Crystal record: BaGeAsCl (Pmm2)

This crystal was modelled from BaPbAsCl (Pmm2; itself a randomly generated crystal) by replacing Pb by Ge.

How was it computed?
Structure relaxed by PBEsol in our DFT code. Relaxed separately: the machine-learned potential PET-OMat-S.

Computing times, on virtual CPUs of a shared Intel Xeon (Granite Rapids) server
Method | k-points | One run
PBEsol (our DFT code) | 8×5×8 | 22 s on 1 CPU
SCAN (VASP) | 8×5×8 | not given
HSE06 (our DFT code) | 5×3×4 | 2.6 min on 1 CPU
PET-OMat-S | n/a | under 1 s on 1 CPU
One run is the wall time to compute the 4-atom cell from scratch, at fixed geometry with those k-points, plus any analysis of its bands, orbitals and charges, which differs between methods.

A machine-learned potential finds that this structure, once disturbed, distorts and gains at least 73 meV per atom. The density of states is a broadened average over interpolated bands, and can be 20% or more from the value at the Fermi level itself. The Fermi velocity is from interpolated bands, which at times puts it 10 to 20% too low.

What does the calculation predict?
Property | PBEsol | PET-OMat-S
Formation energy (eV/atom) | −0.933 | −0.978
Volume per atom (Å³) | 28.64 | 31.75
Density of states at E_F (states/eV per atom) | 0.35 | n/a
Highest phonon at Γ (cm⁻¹) | 218 | 200
Mean Fermi velocity (10⁵ m/s) | 4.5 | n/a

It has no band gap in PBEsol, and the states at the Fermi level are mainly Ge p and Ba d. With 11×7×10 k-points in place of 8×5×8, PBEsol gives a mean Fermi velocity of 4.9 × 10⁵ m/s.

What is known of its stability?
At 0 K, PBEsol finds a vibration that is very soft or unstable.

Where are the atoms?
Orthorhombic, Pmm2 (No. 25), with a = 3.982 Å, b = 6.217 Å, c = 4.627 Å
Cl 1c (1/2, 0, 0.008)
As 1b (0, 1/2, 0.700)
Ba 1a (0, 0, 0.500)
Ge 1d (1/2, 1/2, 0.028)